Relaxed structures: amorphous SiO2/HfO2 with an oxide layer of 75% P and 25% Tl

Each slab has the added oxide between SiO2 below and HfO2 above. Learned potentials melted, quenched and relaxed it. DFT then relaxed only its middle, for up to 12 steps.

A slab (Hf24O112P6Si24Tl2), relaxed in r2SCAN:
168
Lattice="10.5 0 0 0 10.5 0 0 0 30" pbc="T T F"
O 3.967 4.629 5.086
O 3.258 1.998 5.322
O 1.226 3.705 5.378
O 4.621 7.228 5.419
Si 2.859 3.557 5.681
O 6.643 5.344 5.749
Si 5.016 5.669 5.833
O 9.648 1.973 6.15
O 9.304 4.615 6.129
O 6.356 9.007 6.084
O 3.869 9.921 6.138
O 8.404 7.239 6.187
O 8.76 9.915 6.311
Si 10.417 3.417 6.36
Si 4.815 8.59 6.353
Si 8.084 5.656 6.514
Si 3.644 0.997 6.568
Si 7.81 8.662 6.716
Si 8.967 0.831 7.098
O 5.014 1.647 7.157
O 2.965 3.715 7.293
O 4.716 5.544 7.411
O 2.458 1.23 7.71
O 7.546 1.38 7.657
O 0.539 3.223 7.879
O 4.599 8.04 7.883
O 8.011 5.58 8.143
O 2.336 6.853 8.067
Si 2.073 2.758 8.245
Si 6.07 1.26 8.304
Si 3.93 6.607 8.309
O 7.625 8.585 8.349
O 9.85 0.458 8.393
O 5.637 10.237 8.672
O 10.43 6.488 8.867
O 0.984 8.976 8.958
Si 1.244 7.385 9.146
Si 9.05 5.806 9.367
Si 6.556 9.137 9.439
O 5.987 2.188 9.619
Si 0.111 10.198 9.572
O 2.481 3.066 9.763
O 4.065 6.015 9.799
O 9.305 4.364 10.072
O 5.823 7.978 10.3
O 0.857 0.908 10.367
O 8.46 6.789 10.507
O 1.873 7.159 10.649
O 7.225 10.074 10.578
O 9.687 9.495 10.7
Si 3.166 6.279 11.123
Si 5.967 2.555 11.196
Si 2.897 3.324 11.31
O 4.493 3.145 11.518
O 7.26 3.485 11.52
Si 8.847 3.87 11.553
O 2.616 4.876 11.712
Si 0.562 1.526 11.854
O 9.808 2.596 11.928
Si 5.633 7.738 11.914
Si 8.465 6.719 12.13
O 4.173 7.063 12.136
Si 6.784 10.35 12.112
O 6.09 1.283 12.193
O 1.946 2.329 12.211
Si 9.535 9.563 12.311
O 8.979 5.211 12.516
O 6.896 6.923 12.529
O 5.685 9.236 12.576
O 9.413 7.952 12.711
O 0.197 0.173 12.756
O 8.175 10.225 12.912
Tl 3.59 9.892 14.401
O 4.538 7.645 15.135
Tl 0.1 7.613 15.669
O 5.025 0.953 15.789
O 8.858 6.006 16.268
O 6.503 6.781 16.417
P 5.069 7.396 16.492
O 2.717 1.193 16.652
O 1.776 6.144 16.838
O 0.223 1.143 16.964
P 4.375 1.437 17.03
O 8.984 3.111 17.193
O 4.299 6.183 17.235
P 7.889 6.566 17.246
O 4.532 2.898 17.421
O 4.972 8.561 17.448
O 1.552 9.523 17.42
P 1.615 0.527 17.519
P 10.291 2.552 17.611
O 1.056 3.37 17.606
O 8.282 7.966 17.727
P 2.834 6.105 17.849
O 4.533 0.612 18.301
O 7.522 5.565 18.393
O 2.991 4.831 18.727
O 2.717 7.219 18.949
O 1.728 0.913 18.974
O 10.039 2.317 19.181
O 6.939 10.41 19.246
O 6.72 2.778 19.279
Hf 5.16 9.392 19.348
O 10.029 10.133 19.345
Hf 4.854 3.546 19.449
Hf 8.428 3.87 19.426
O 10.243 4.824 19.492
O 10.231 7.622 19.458
O 6.552 7.91 19.583
Hf 1.247 9.019 19.623
Hf 8.401 8.962 19.646
Hf 1.439 3.656 19.712
O 3.209 2.598 19.874
O 3.199 9.503 19.914
O 4.97 5.356 20.382
Hf 6.762 1.271 20.843
Hf 3.056 0.829 20.907
Hf 10.088 1.005 20.916
O 8.209 5.228 20.917
Hf 10.186 6.292 20.887
Hf 3.196 6.508 20.916
Hf 6.61 6.499 20.918
O 5.03 0.161 21.027
O 1.651 5.181 21.046
O 8.506 2.57 21.21
O 1.202 2.441 21.323
O 5.21 2.712 21.322
O 1.49 7.7 21.306
O 8.449 7.717 21.326
O 1.259 10.338 21.264
O 8.387 10.459 21.26
O 4.819 7.717 21.376
O 3.175 1.372 22.99
O 6.672 1.374 22.989
O 10.171 1.372 22.986
O 3.175 6.622 22.989
O 6.668 6.623 22.991
O 10.173 6.621 22.986
O 3.176 3.899 23.181
O 6.67 3.9 23.183
O 10.175 3.897 23.181
O 3.176 9.149 23.182
O 10.173 9.149 23.181
O 6.671 9.151 23.18
Hf 1.425 2.783 23.469
Hf 4.923 2.782 23.473
Hf 8.422 2.783 23.47
Hf 1.423 8.034 23.467
Hf 4.924 8.032 23.471
Hf 8.422 8.034 23.47
Hf 3.176 0.118 24.573
Hf 6.674 0.119 24.573
Hf 10.174 0.121 24.57
Hf 3.175 5.369 24.572
Hf 6.672 5.368 24.574
Hf 10.175 5.369 24.569
O 1.42 1.414 24.943
O 4.927 1.413 24.949
O 8.425 1.413 24.945
O 1.421 6.663 24.939
O 4.923 6.662 24.947
O 8.425 6.66 24.94
O 1.427 4.221 24.996
O 4.922 4.218 25.004
O 8.423 4.219 24.996
O 1.426 9.473 24.994
O 4.924 9.47 25
O 8.422 9.471 24.996

A slab (Hf24O112P6Si24Tl2), relaxed in r2SCAN:
168
Lattice="10.5 0 0 0 10.5 0 0 0 30" pbc="T T F"
O 2.502 4.258 5.021
O 5.231 5.897 5.243
O 10.445 3.09 5.439
Si 3.899 4.96 5.67
O 7.493 2.953 5.865
O 7.966 6.501 5.9
Si 1.437 3.488 6.034
O 4.702 3.563 5.998
Si 9.06 3.06 6.38
Si 6.396 6.218 6.387
O 0.376 6.528 6.412
O 3.147 6.063 6.643
O 2.119 2.193 6.698
Si 6.14 3.351 6.747
Si 9.309 6.097 6.783
O 9.16 4.525 7.024
O 5.918 7.503 7.243
O 6.425 4.864 7.324
Si 1.668 5.991 7.333
O 9.197 1.808 7.413
O 1.319 4.409 7.394
O 5.834 2.175 7.817
O 5.696 10.062 7.981
O 3.481 0.656 8.063
O 9.209 6.753 8.231
Si 2.323 1.757 8.25
Si 6.169 8.598 8.402
Si 5.029 0.92 8.481
O 7.749 8.847 8.594
O 0.892 1.212 8.772
O 1.892 6.64 8.813
Si 9.854 1.72 8.895
Si 8.872 7.896 9.262
O 2.937 2.721 9.424
O 5.358 8.068 9.683
O 10.126 8.821 9.695
O 9.702 3.131 9.763
O 9.107 0.652 9.877
O 5.074 1.219 10.064
O 0.38 5.333 10.428
Si 1.683 6.26 10.364
O 8.29 7.178 10.594
Si 3.875 2.142 10.65
Si 9.822 10.001 10.786
O 2.935 5.41 10.93
Si 10.186 4.025 11.039
Si 5.315 7.594 11.219
O 5.469 5.964 11.292
O 1.495 7.598 11.259
O 4.561 3.402 11.372
O 0.59 0.183 11.489
O 3.05 1.14 11.601
Si 4.273 4.953 11.717
O 0.712 3.113 11.913
O 3.95 8.002 11.916
Si 7.993 7.955 11.992
O 6.453 8.403 12.02
O 8.903 9.311 11.958
O 9.175 4.631 12.191
Si 1.867 0.421 12.433
Si 2.465 7.985 12.514
O 2.256 9.492 13.05
O 8.095 6.844 13.16
O 4.075 4.985 13.317
Si 0.93 2.917 13.511
Si 8.951 5.536 13.53
O 2.259 6.822 13.59
O 1.625 1.457 13.672
O 1.735 4.17 14.083
O 9.974 2.702 14.232
Si 2.783 5.421 14.208
O 10.234 6.179 14.297
Tl 4.827 1.701 14.742
O 8.329 4.489 14.665
O 0.265 8.565 15.01
P 9.148 3.349 15.407
P 10.26 7.266 15.504
O 3.176 5.7 15.705
O 8.167 2.325 15.929
O 4.122 8.52 16.017
O 8.82 7.339 16.064
O 6.033 6.217 16.213
O 3.465 2.777 16.428
O 10.164 3.852 16.394
Tl 0.976 0.081 16.503
O 6.131 10.171 16.453
O 0.623 6.575 16.577
Hf 4.361 6.492 17.004
P 4.948 9.346 17.007
Hf 7.43 6.843 17.481
Hf 7.442 1.13 17.591
O 5.647 2.461 17.608
P 4.281 3.135 17.639
O 8.92 10.379 17.8
O 4.378 4.637 17.931
O 8.52 5.182 17.854
O 4.103 10.267 17.889
Hf 0.034 5.233 18.012
O 5.456 8.186 17.972
O 1.8 4.321 18.61
O 0.871 1.998 18.804
O 8.264 2.403 18.971
O 3.448 2.527 18.957
O 7.748 8.12 19.012
O 0.738 9.321 19.028
O 6.512 5.936 19.097
O 6.597 0.275 19.247
P 1.966 2.961 19.3
O 10.342 6.861 19.253
O 2.884 7.846 19.301
Hf 9.213 9.361 19.526
Hf 7.731 4.353 19.674
O 10.005 4.332 19.875
P 1.939 8.962 19.886
Hf 4.765 10.105 19.932
O 2.72 10.224 20.196
O 6.155 3.318 20.356
O 9.095 0.559 20.634
Hf 10.11 2.276 20.554
Hf 6.959 1.64 20.83
O 1.69 2.916 20.83
Hf 6.811 7.171 20.75
Hf 3.365 6.645 21.037
O 8.257 5.762 21.094
Hf 10.303 6.195 21.075
O 5.14 8.522 21.119
O 1.709 5.613 21.249
O 5.102 5.929 21.187
O 1.489 8.333 21.232
O 5.169 0.867 21.273
O 8.598 8.429 21.299
O 8.501 3.117 21.382
O 3.352 2.078 22.923
O 6.854 2.08 22.922
O 10.355 2.078 22.922
O 3.354 7.328 22.925
O 6.857 7.329 22.924
O 10.356 7.328 22.924
O 3.359 4.604 23.119
O 6.86 4.607 23.116
O 10.361 4.605 23.119
O 3.358 9.854 23.119
O 6.859 9.855 23.116
O 10.359 9.854 23.118
Hf 1.609 3.49 23.408
Hf 5.109 3.491 23.406
Hf 8.609 3.492 23.406
Hf 1.608 8.74 23.41
Hf 5.108 8.742 23.408
Hf 8.608 8.741 23.409
Hf 3.359 0.827 24.507
Hf 6.86 0.827 24.505
Hf 10.359 0.827 24.506
Hf 3.361 6.075 24.509
Hf 6.861 6.076 24.508
Hf 10.361 6.076 24.509
O 1.605 2.12 24.881
O 5.106 2.121 24.878
O 8.606 2.121 24.878
O 1.612 4.928 24.934
O 5.112 4.929 24.932
O 8.61 4.93 24.932
O 1.606 7.37 24.884
O 5.107 7.371 24.88
O 8.609 7.371 24.882
O 1.61 10.178 24.933
O 5.111 10.18 24.931
O 8.609 10.179 24.932

A slab (Hf24O112P6Si24Tl2), relaxed in r2SCAN:
168
Lattice="10.5 0 0 0 10.5 0 0 0 30" pbc="T T F"
O 4.016 4.548 5.27
O 9.2 5.596 5.342
O 1.372 5.433 5.389
O 3.246 7.139 5.449
O 5.059 8.904 5.351
O 6.581 5.103 5.476
O 7.426 7.683 5.515
O 5.934 2.507 5.634
O 7.062 10.428 5.588
O 8.515 2.015 5.737
O 2.529 9.743 5.728
O 0.161 3.307 5.91
Si 5.436 4.038 5.941
Si 2.9 5.617 5.857
Si 7.759 6.128 5.924
O 0.315 0.647 6.04
Si 3.629 8.592 6.021
Si 6.535 8.962 6.017
Si 0.003 4.905 6.063
Si 7.073 1.446 6.167
Si 9.963 1.967 6.44
Si 1.467 10.311 6.813
O 2.956 5.472 7.482
O 7.894 6.068 7.535
O 0.84 8.974 7.531
O 5.168 4.098 7.557
O 10.377 5.223 7.662
O 3.792 8.636 7.657
O 6.391 8.9 7.656
O 7.075 1.338 7.786
O 2.117 0.875 7.886
O 5.305 6.587 8.016
O 9.82 1.981 8.06
Si 4.356 5.309 8.281
O 4.625 1.343 8.365
Si 5.158 8.145 8.398
Si 9.157 5.873 8.515
Si 0.045 8.69 8.925
Si 6.097 1.59 9.035
O 9.659 7.344 8.991
Si 3.189 1.148 9.087
O 9.638 10.019 9.106
Si 9.798 1.097 9.395
O 6.511 3.035 9.679
O 8.657 4.853 9.682
O 4.043 5.256 9.847
O 5.069 8.281 9.987
O 3.188 2.442 10.096
O 3.041 10.379 10.082
O 6.092 0.497 10.231
O 1.072 8.6 10.163
O 0.607 1.47 10.296
O 8.568 1.452 10.355
Si 7.453 4.102 10.486
O 6.421 5.213 10.991
Si 2.099 9.47 11.037
Si 4.834 5.277 11.265
Si 4.653 8.214 11.562
Si 3.513 2.57 11.702
Si 5.837 0.442 11.831
O 8.061 3.422 11.84
O 3.089 8.502 11.819
Si 0.826 1.383 11.917
Si 8.428 1.848 11.925
O 4.178 4.011 12.037
O 4.768 6.68 12.066
O 4.557 1.402 12.179
O 1.312 10.351 12.164
O 5.53 9.4 12.262
O 2.037 2.354 12.398
O 7.218 0.962 12.538
O 9.888 1.654 12.633
O 4.04 7.795 14.64
O 3.904 3.333 14.875
Tl 2.825 0.032 15.187
O 6.594 2.428 15.169
O 6.587 7.53 15.178
O 5.09 5.564 15.387
P 5.097 7.171 15.429
O 6.514 10.399 15.7
Tl 7.947 4.43 15.8
P 4.167 4.342 15.885
O 0.402 0.024 16.173
P 6.475 1.379 16.221
O 2.803 5.151 16.259
O 8.957 8.919 16.556
O 0.867 8.078 16.743
Hf 7.001 8.801 16.757
O 1.16 3.261 16.894
P 10.442 9.296 16.855
O 5.139 1.394 17.03
O 5.068 7.624 16.952
O 7.679 1.493 17.206
O 4.735 3.97 17.249
P 1.766 4.581 17.286
O 0.87 5.702 17.687
O 7.174 4.221 18.438
O 7.314 7.384 18.465
O 10.444 9.354 18.462
O 6.069 9.565 18.515
O 2.7 1.353 18.599
Hf 4.431 2.382 18.633
O 2.581 4.078 18.605
O 9.919 1.272 18.723
O 2.932 9.043 18.689
O 9.853 3.776 18.794
O 3.08 6.633 18.752
Hf 1.279 7.609 18.778
Hf 8.214 2.42 18.931
Hf 0.995 2.417 18.991
Hf 4.65 7.904 18.96
O 9.699 6.932 19.167
O 6.263 2.002 19.42
P 8.289 7.329 19.618
Hf 6.429 4.684 20.149
O 5.042 6.22 20.118
Hf 3.086 5.263 20.247
Hf 2.769 10.342 20.207
Hf 9.964 10.327 20.199
Hf 6.196 0.101 20.255
Hf 10.02 5.029 20.275
O 8.143 0.729 20.371
O 4.391 0.987 20.397
O 4.544 3.717 20.439
O 1.241 6.137 20.378
O 1.098 0.955 20.55
O 8.309 8.621 20.476
O 7.971 6.142 20.554
O 1.113 8.838 20.639
O 1.101 3.611 20.689
O 4.675 8.943 20.704
O 8.171 3.586 20.755
O 2.892 4.736 22.324
O 6.394 4.738 22.323
O 9.892 4.736 22.322
O 2.89 9.989 22.335
O 6.393 9.988 22.333
O 9.89 9.988 22.338
O 2.892 2.208 22.522
O 6.389 2.209 22.523
O 9.89 2.209 22.524
O 2.892 7.462 22.527
O 6.39 7.461 22.527
O 9.892 7.461 22.528
Hf 1.141 3.323 22.805
Hf 4.641 3.322 22.807
Hf 8.14 3.323 22.805
Hf 1.141 8.576 22.82
Hf 4.642 8.574 22.817
Hf 8.141 8.575 22.819
Hf 2.891 0.739 23.917
Hf 6.391 0.737 23.916
Hf 9.889 0.741 23.919
Hf 2.891 5.984 23.91
Hf 6.39 5.984 23.91
Hf 9.89 5.983 23.91
O 1.141 1.884 24.334
O 4.639 1.882 24.338
O 8.139 1.884 24.335
O 1.141 4.688 24.28
O 4.642 4.688 24.28
O 8.143 4.689 24.28
O 1.141 7.128 24.339
O 4.639 7.128 24.34
O 8.139 7.129 24.338
O 1.142 9.943 24.295
O 4.645 9.94 24.291
O 8.139 9.942 24.294

A slab (Hf24O112P6Si24Tl2), relaxed in r2SCAN:
168
Lattice="10.5 0 0 0 10.5 0 0 0 30" pbc="T T F"
O 6.726 3.791 5.117
O 4.233 2.712 5.187
O 1.91 1.123 5.576
O 9.252 4.657 5.613
Si 5.255 3.833 5.802
O 4.84 5.424 5.781
O 0.233 6.815 5.93
O 0.331 9.541 5.952
Si 3.357 1.663 6.103
Si 7.985 3.82 6.145
O 4.16 0.255 6.331
O 8.543 8.26 6.406
O 8.288 2.269 6.463
Si 10.364 5.351 6.568
Si 10.164 8.204 6.565
Si 1.011 0.326 6.678
O 1.026 4.237 6.711
O 6.202 9.382 6.805
O 4.175 7.852 6.937
Si 4.406 6.244 7.146
Si 4.647 9.438 7.184
O 10.489 1.35 7.383
O 2.946 2.609 7.384
O 5.408 3.419 7.399
O 7.623 4.59 7.535
O 3.037 5.492 7.537
Si 7.622 9.087 7.458
Si 8.918 1.454 7.701
Si 2.288 4.052 7.712
O 8.337 10.475 7.795
O 1.908 10.267 7.902
O 9.9 5.67 8.101
O 10.433 8.205 8.179
Si 6.268 4.406 8.388
O 5.475 5.844 8.355
O 4.267 9.809 8.725
O 7.386 8.302 8.844
O 8.599 2.178 9.099
Si 10.288 6.881 9.106
O 1.746 4.029 9.242
Si 2.795 10.302 9.273
O 6.68 3.782 9.848
O 1.202 6.567 9.82
O 2.757 1.232 10.105
Si 1.93 5.229 10.314
O 9.174 7.037 10.267
Si 7.951 8.09 10.311
Si 7.786 2.689 10.389
O 2.331 9.225 10.422
O 3.528 5.255 10.741
O 8.481 9.549 10.718
O 7.068 1.376 11.049
O 6.777 7.635 11.318
O 8.902 3.179 11.502
O 4.678 9.334 11.495
Si 7.889 0.145 11.742
Si 2.429 1.666 11.674
O 0.881 2.119 11.896
O 1.48 4.83 11.851
Si 3.099 9.328 11.865
O 3.313 2.955 12.205
Si 3.093 4.58 12.204
O 9.264 0.724 12.318
Si 5.912 8.633 12.266
Si 9.867 2.209 12.42
O 2.69 0.277 12.512
O 6.921 9.815 12.754
O 2.803 8.061 12.868
O 3.631 5.537 13.385
O 5.266 7.821 13.471
Tl 0.065 7.923 13.693
Si 3.856 7.106 13.768
O 9.774 2.51 14.051
O 6.249 5.804 14.555
O 8.328 0.543 14.685
P 8.68 1.969 15.084
O 7.546 2.976 15.134
O 8.72 6.144 15.085
O 0.667 6.054 15.333
O 3.534 7.314 15.328
O 4.491 1.765 15.641
P 7.167 6.282 15.577
O 7.148 7.804 15.927
O 9.955 9.134 15.978
P 9.922 5.811 16.096
Hf 8.032 9.595 16.144
O 6.338 0.15 16.434
O 9.162 1.907 16.558
O 9.67 4.387 16.598
P 5.294 1.227 16.738
O 7.134 5.421 16.874
P 3.388 7.614 16.851
O 1.948 8.092 17.017
Tl 1.42 2.582 17.109
Hf 7.816 3.536 17.218
O 4.345 8.683 17.308
O 9.723 6.69 17.377
O 6.095 2.369 17.585
O 3.643 6.285 17.59
Hf 0.288 8.888 17.81
O 4.439 0.716 17.965
O 8.665 9.697 18.097
O 1.094 10.431 18.735
O 0.667 4.292 19.042
O 8.314 4.018 19.098
O 5.965 7.552 19.149
O 6.6 0.048 19.245
O 5.506 4.28 19.253
Hf 9.835 5.684 19.315
O 0.371 7.508 19.334
Hf 4.801 9.424 19.319
Hf 4.556 6.089 19.43
Hf 4.837 2.183 19.473
P 8.127 10.392 19.476
O 3.063 2.934 19.642
O 8.826 1.151 19.75
O 3.399 8.026 19.82
O 3.719 0.43 20.293
O 8.386 9.194 20.435
Hf 1.724 0.513 20.583
O 3.004 5.647 20.597
O 8.299 6.024 20.591
Hf 1.738 4.001 20.683
Hf 6.99 4.262 20.687
Hf 1.774 7.433 20.791
Hf 7.093 7.7 20.831
O 5.931 2.515 21.101
O 0.842 2.231 21.188
O 0.492 5.74 21.179
O 5.81 5.884 21.211
O 5.634 9.046 21.213
O 1.003 9.28 21.247
O 1.815 0.534 22.864
O 7.065 0.539 22.863
O 1.82 4.043 22.867
O 7.069 4.046 22.866
O 1.817 7.534 22.868
O 7.069 7.536 22.868
O 4.537 0.532 23.061
O 9.789 0.538 23.055
O 4.542 4.036 23.067
O 9.79 4.037 23.061
O 4.54 7.534 23.067
O 9.79 7.536 23.064
Hf 0.403 2.287 23.347
Hf 5.651 2.284 23.348
Hf 0.402 9.286 23.347
Hf 0.406 5.787 23.351
Hf 5.656 5.786 23.355
Hf 5.651 9.284 23.35
Hf 8.317 0.536 24.447
Hf 3.065 0.53 24.451
Hf 3.067 4.033 24.454
Hf 8.318 4.035 24.451
Hf 3.066 7.531 24.456
Hf 8.318 7.536 24.453
O 1.769 2.288 24.82
O 7.02 2.29 24.82
O 1.773 5.786 24.829
O 7.024 5.789 24.83
O 1.769 9.283 24.823
O 7.021 9.291 24.822
O 4.21 2.278 24.874
O 9.462 2.284 24.872
O 4.215 5.782 24.88
O 9.465 5.785 24.874
O 4.21 9.284 24.878
O 9.462 9.29 24.872

A slab (Hf24O112P6Si24Tl2), relaxed in r2SCAN:
168
Lattice="10.5 0 0 0 10.5 0 0 0 31" pbc="T T F"
O 2.177 1.953 5.394
O 4.917 3.121 5.656
O 10.025 1.533 5.812
O 7.594 2.522 5.908
O 1.139 9.95 5.914
O 7.888 10.375 6.041
Si 1.027 1.058 6.172
Si 3.613 2.255 6.167
O 4.228 0.771 6.341
O 7.317 7.693 6.438
Si 8.544 1.323 6.457
Si 6.32 3.353 6.493
O 6.665 4.953 6.5
O 0.892 7.412 6.653
O 9.104 5.886 6.774
O 3.289 8.769 6.792
O 0.946 4.78 6.995
Si 1.653 8.799 6.961
Si 7.343 9.203 7.041
Si 7.544 6.204 7.081
Si 0.102 6.146 7.302
Si 4.272 9.977 7.311
O 5.803 9.532 7.433
O 3.107 3.1 7.467
O 1.308 1.248 7.778
O 6.145 2.661 7.971
Si 2.081 4.221 8.002
O 8.712 1.345 8.101
O 8.376 9.32 8.321
O 3.034 5.487 8.358
O 1.35 9.315 8.503
O 3.615 0.023 8.695
O 7.179 6.339 8.659
Si 2.012 0.276 8.889
O 10.498 6.438 8.882
Si 8.544 0.18 9.225
O 1.326 3.746 9.353
O 5.37 4.551 9.403
Si 5.897 3.038 9.505
Si 4.009 5.367 9.655
O 7.101 0.419 9.938
O 4.626 6.82 9.877
Si 6.265 6.873 9.933
O 6.387 8.469 9.924
O 1.901 1.087 10.222
O 4.689 2.198 10.166
O 9.687 0.003 10.355
O 7.215 2.99 10.458
Si 10.442 6.676 10.51
Si 6.31 9.786 10.798
Si 1.673 4.23 10.857
O 3.264 4.604 10.891
O 0.206 8.204 11.063
O 1.02 5.667 11.178
O 9.078 6.117 11.162
O 4.907 10.406 11.3
O 6.627 6.25 11.403
Si 4.657 1.473 11.61
Si 10.333 9.697 11.643
Si 1.789 1.462 11.77
O 1.228 3.005 11.841
Si 7.291 2.726 12.076
O 7.117 9.476 12.119
Si 7.931 5.764 12.24
O 1.002 0.158 12.289
O 3.268 1.569 12.42
O 5.769 2.261 12.516
O 8.181 1.463 12.582
O 7.748 4.183 12.646
O 9.4 9.63 12.95
Si 7.977 10.393 13.123
O 8.175 6.615 13.646
Tl 1.605 5.359 14.279
O 7.218 10.256 14.501
O 9.72 4.999 14.732
Tl 4.582 3.542 14.947
P 9.017 6.271 14.975
O 10.151 7.46 15.118
O 1.821 3.017 15.155
O 3.802 8.126 15.292
O 9.283 9.671 15.885
O 7.274 1.804 16.05
O 3.526 5.667 16.044
O 1.288 9.186 16.001
O 8.134 6.444 16.178
P 10.366 8.662 16.171
P 4.073 7.014 16.324
O 2.967 1.209 16.374
P 1.897 2.335 16.474
Hf 7.334 10.262 16.457
Hf 3.249 9.737 16.598
O 6.714 4.174 16.737
O 5.335 9.828 16.723
O 5.558 6.957 16.79
O 0.608 1.7 17.017
P 7.104 2.776 17.201
O 0.638 5.109 17.29
O 2.435 3.324 17.626
O 3.471 7.785 17.615
O 10.197 8.15 17.601
O 7.252 8.606 17.949
O 8.439 2.885 18.025
Hf 7.115 5.908 17.972
O 8.439 0.255 18.229
O 6.132 2.145 18.217
P 1.359 4.378 18.341
Hf 5.278 8.554 18.44
O 3.691 10.101 18.611
Hf 9.96 1.681 18.715
Hf 8.971 8.876 19.043
O 8.682 6.594 19.074
O 0.53 3.383 19.198
O 2.189 5.271 19.304
O 5.748 6.768 19.337
O 0.137 10.348 19.311
O 6.948 4.474 19.367
Hf 7.149 2.698 19.987
Hf 4.129 0.241 20.483
O 5.238 9.046 20.473
O 8.981 1.923 20.562
O 5.54 1.627 20.733
O 10.271 8.218 20.668
O 2.512 8.455 20.827
O 2.262 0.965 20.894
O 7.733 8.194 20.899
Hf 1.029 9.786 20.941
Hf 2.218 6.481 20.957
Hf 9.104 6.598 21.035
Hf 5.977 7.236 21.259
O 0.398 5.592 21.444
O 7.346 5.701 21.54
O 3.966 5.808 21.486
O 7.326 3.12 22.142
O 0.4 2.914 22.428
O 3.862 2.994 22.396
O 0.252 0.3 22.514
O 4.059 0.394 22.573
O 7.38 0.671 22.684
Hf 9.073 1.989 22.729
Hf 2.144 2.034 22.796
Hf 5.65 2.007 22.855
O 2.12 6.437 23.191
O 5.622 6.436 23.185
O 9.134 6.433 23.19
Hf 0.391 4.899 23.389
Hf 3.891 4.903 23.388
Hf 7.396 4.9 23.387
O 2.14 3.914 23.886
O 5.641 3.916 23.885
O 9.14 3.91 23.895
O 2.124 9.007 23.867
O 5.63 9.009 23.856
O 9.124 9.003 23.87
Hf 0.37 10.106 24.415
Hf 3.872 10.108 24.405
Hf 7.373 10.108 24.416
O 2.13 0.944 24.57
O 5.629 0.944 24.572
O 9.131 0.94 24.588
Hf 2.127 7.339 24.996
Hf 5.628 7.344 24.991
Hf 9.13 7.336 24.998
O 0.381 6.085 25.134
O 3.881 6.089 25.128
O 7.381 6.091 25.125
O 0.377 8.526 25.716
O 3.883 8.53 25.708
O 7.37 8.529 25.716
